Computed properties of WRh2Ni (Amm2)

WRh2Ni was derived from TaRh2Ni (Amm2; itself a constructed crystal) by replacing Ta by W.

We optimised the atoms and lattice with plane-wave r2SCAN in our DFT code, keeping the symmetry. For comparison we relaxed it with the hybrid HSE06 (our DFT code), PBEsol (our DFT code) and the machine-learned potential PET-OMat-S.

Computing times, on virtual CPUs of a shared AMD EPYC server
Method | k-points | One run
r2SCAN (our DFT code) | 9×8×8 | 1.9 min on 1 CPU
r2SCAN (VASP) | 9×8×8 | not given
PBEsol (our DFT code) | 9×8×8 | 85 s on 1 CPU
r2SCAN-L (VASP) | 9×8×8 | not given
r2SCAN (our DFT code, second run) | 9×8×8 | 92 s on 1 CPU
HSE06 (our DFT code) | 9×8×8 | 72 s on 12 CPUs
PET-OMat-S | n/a | under 1 s on 1 CPU
One run is the wall time to compute the 8-atom cell from scratch, at fixed geometry with those k-points, plus any analysis of its bands, orbitals and charges, which differs between methods.

The properties listed below are for a state with no moment on Ni. HSE06 tends to make a metal's bands too wide and its moments too large, so a GGA is often nearer to measurement. The density of states is a broadened average over interpolated bands, and can be 20% or more from the value at the Fermi level itself. A review of the runs doubts the density of states, as the average over energy may be far from the value at the Fermi level itself, and can even change the other way.

The crystal is orthorhombic (Amm2). Its primitive cell in extended XYZ format, in Å:
8
Lattice="4.2695 0 0 0 2.6921 4.64 0 -2.6921 4.64" pbc="T T T"
Ni 0 1.316 6.964
Ni 0 -1.316 6.964
Rh 0 0 4.665
Rh 2.135 0 1.543
Rh 2.135 -1.348 3.818
Rh 2.135 1.348 3.818
W 0 0 0.002
W 2.135 0 6.222

Method | Formation energy (eV/atom) | Volume per atom (Å³) | Bulk modulus (GPa) | Density of states within 0.4 eV of E_F (states/eV per atom)
r2SCAN | −0.181 | 13.33 | n/a | 0.69
HSE06 | −0.203 | 13.16 | n/a | 0.42
PBEsol | −0.221 | 13.18 | n/a | 0.72
PET-OMat-S | −0.213 | 13.64 | 268 | n/a

It has no band gap in r2SCAN, and the states at the Fermi level are mainly Rh d, Ni d and W d. It has none in HSE06 either.

At 0 K, PBEsol finds no imaginary vibration at the zone centre.